Relaxed structures: F-43m InP(110) on P-43m Cu3NbSe4(110)

2 cells of InP(110) on 1 of Cu3NbSe4(110), with [001] along [001]; the film is strained by −4.5% and −4.5% in the plane and +3.8% along its normal. The learned potential PET-MAD placed the film on the substrate, for up to three pairs of terminations. DFT then relaxed up to 6 Å on each side of the interface, with the rest of the substrate held and the rest of the film rigid, and the same atoms of each slab alone.

The interface (18 Cu, 22 In, 6 Nb, 22 P and 24 Se atoms), relaxed in r2SCAN+rVV10:
92
Lattice="5.6223 0 0 0 7.9511 0 0 0 61.44" pbc="T T F"
Se 4.296 0.237 6.834
Cu 3.053 2.118 7.328
Se 1.396 5.998 8.805
Nb 2.812 7.944 8.804
Cu 0.006 0.035 8.852
Se 1.383 2.058 8.943
Se 4.225 3.978 10.819
Cu 2.759 5.951 10.801
Se 4.208 7.911 10.818
Cu 2.852 1.959 10.864
Se 1.397 1.975 12.816
Cu 0 3.976 12.816
Nb 2.811 3.976 12.816
Se 1.397 5.976 12.816
Se 4.226 0 14.791
Cu 2.811 1.988 14.804
Se 4.226 3.976 14.816
Cu 2.811 5.963 14.804
Cu 0 0 16.791
Nb 2.811 0 16.791
Se 1.397 2 16.791
Se 1.397 5.951 16.791
Se 4.226 0 18.791
Cu 2.811 1.988 18.779
Se 4.226 3.976 18.767
Cu 2.811 5.963 18.779
Se 1.397 1.975 20.767
Cu 0 3.976 20.767
Nb 2.811 3.976 20.767
Se 1.397 5.976 20.767
Se 4.226 0 22.742
Cu 2.811 1.988 22.755
Se 4.226 3.976 22.767
Cu 2.811 5.963 22.755
Cu 0 0 24.742
Nb 2.811 0 24.742
Se 1.397 2 24.742
Se 1.397 5.951 24.742
Se 4.229 0.005 26.739
Cu 2.805 1.999 26.718
Se 4.25 3.969 26.688
Cu 2.847 5.946 26.714
Se 1.44 2.018 28.707
Cu 0.054 4 28.659
Nb 2.861 3.962 28.709
Se 1.444 5.985 28.705
Se 4.285 4.081 30.693
Cu 2.587 5.731 30.785
P 1.733 2.206 32.491
P 1.551 6.249 32.641
In 0.252 4.141 32.983
In 0.283 0.355 33.164
In 2.726 2.238 34.841
P 4.296 4.186 34.937
In 2.796 6.174 34.863
P 4.248 0.249 35.004
In 0.005 0.235 37.127
P 1.497 2.229 37.074
In 5.604 4.21 37.107
P 1.502 6.19 37.064
P 4.285 0.233 39.255
In 2.787 2.22 39.254
P 4.285 4.209 39.255
In 2.787 6.196 39.254
In 5.598 0.232 41.414
P 1.474 2.221 41.414
In 5.598 4.208 41.414
P 1.474 6.196 41.414
P 4.285 0.233 43.574
In 2.787 2.22 43.574
P 4.285 4.209 43.574
In 2.787 6.196 43.574
In 5.598 0.232 45.734
P 1.474 2.221 45.734
In 5.598 4.208 45.734
P 1.474 6.196 45.734
P 4.285 0.233 47.894
In 2.787 2.22 47.893
P 4.285 4.209 47.894
In 2.787 6.196 47.893
In 0.001 0.234 50.016
In 0.001 4.21 50.016
P 1.506 2.221 50.076
P 1.506 6.197 50.076
P 4.288 0.232 52.165
P 4.288 4.207 52.165
In 2.784 2.219 52.298
In 2.784 6.195 52.298
In 0.394 0.236 53.947
In 0.394 4.212 53.947
P 1.689 2.223 54.631
P 1.689 6.198 54.631

The strained slab of F-43m InP(110) alone (22 In and 22 P atoms), relaxed in r2SCAN+rVV10:
44
Lattice="5.6223 0 0 0 7.9511 0 0 0 35.84" pbc="T T F"
P 1.704 2.222 6.844
P 1.704 6.197 6.844
In 0.403 0.234 7.532
In 0.403 4.21 7.532
In 2.782 2.221 9.173
In 2.782 6.196 9.173
P 4.293 0.233 9.325
P 4.293 4.209 9.325
P 1.521 2.219 11.404
P 1.521 6.195 11.404
In 0.012 0.231 11.471
In 0.012 4.207 11.471
P 4.296 0.229 13.598
In 2.798 2.215 13.598
P 4.296 4.204 13.598
In 2.798 6.191 13.598
In 5.609 0.228 15.757
P 1.485 2.216 15.758
In 5.609 4.203 15.757
P 1.485 6.192 15.758
P 4.296 0.229 17.917
In 2.798 2.215 17.917
P 4.296 4.204 17.917
In 2.798 6.191 17.917
In 5.609 0.228 20.077
P 1.485 2.216 20.077
In 5.609 4.203 20.077
P 1.485 6.192 20.077
P 4.296 0.229 22.237
In 2.798 2.215 22.237
P 4.296 4.204 22.237
In 2.798 6.191 22.237
In 0.012 0.229 24.359
P 1.517 2.217 24.42
In 0.012 4.205 24.359
P 1.517 6.192 24.42
P 4.299 0.227 26.508
P 4.299 4.203 26.508
In 2.795 2.215 26.641
In 2.795 6.19 26.641
In 0.406 0.232 28.291
In 0.406 4.207 28.291
P 1.7 2.218 28.974
P 1.7 6.194 28.974
